KSnPBr2 (P-6m2)

KSnPBr2 was derived from KHfPBr2 (P-6m2; itself a randomly generated crystal) by replacing Hf by Sn.

Method
The geometry is from PBEsol (VASP, 450 eV cutoff) under symmetry constraints. Values from the machine-learned potential PET-MAD-S 1.6, r2SCAN (VASP) and PBE (GPAW) follow a separate relaxation.

Computing times, on virtual CPUs of a shared server
Method | k-points | One run
PBEsol (VASP) | 9×9×4 | not given
PBE (GPAW) | 9×9×4 | 1.7 min on 2 CPUs
r2SCAN (VASP) | 9×9×4 | not given
HSEsol (VASP) | 5×5×2 | not given
PET-MAD-S 1.6 | n/a | under 1 s on 1 CPU
One run is the wall time to compute the 5-atom cell from scratch, at fixed geometry with those k-points, plus any analysis of its bands, orbitals and charges, which differs between methods.

A machine-learned potential finds that this structure, once disturbed, distorts and gains at least 85 meV per atom. The density of states is a broadened average over interpolated bands, and can be 20% or more from the value at the Fermi level itself. The orbitals' densities at the program's own Fermi level add up to more than the PBEsol density of states. Two such values in three are over 10% too low, and some by half. The formation energy's elemental references include the Br2 molecule and orthorhombic P.

Structure
The crystal is hexagonal, P-6m2 (No. 187), with a = 4.391 Å, c = 9.497 Å. Its sites are P 1e (2/3, 1/3, 0); K 1d (1/3, 2/3, 1/2); Br 2g (0, 0, 0.296); Sn 1a (0, 0, 0).

Stability
At 0 K, PBEsol finds it unstable, with imaginary vibration at the zone centre (down to 227i cm⁻¹).

Properties
Formation energy (eV/atom): PBEsol gives −0.698, PET-MAD-S 1.6 gives −0.820, PBE gives −0.701
Volume per atom (Å³): PBEsol gives 31.72, PET-MAD-S 1.6 gives 31.77, r2SCAN gives 31.98, PBE gives 33.65
Bulk modulus (GPa): PBEsol gives 27, PET-MAD-S 1.6 gives 29, r2SCAN gives 31
Density of states at E_F (states/eV per atom): PBEsol gives 0.56, r2SCAN gives 0.38, PBE gives 0.68
Shear modulus (GPa): PBEsol gives 8, PET-MAD-S 1.6 gives 14, r2SCAN gives 13
Debye temperature from elasticity (K): PBEsol gives 158, PET-MAD-S 1.6 gives 205, r2SCAN gives 195

It has no band gap in PBEsol, and the states at the Fermi level are mainly P p and Br p. Local-orbital PW91 in the program SIESTA disagrees on the density of states at E_F, giving 0.92 states/eV per atom.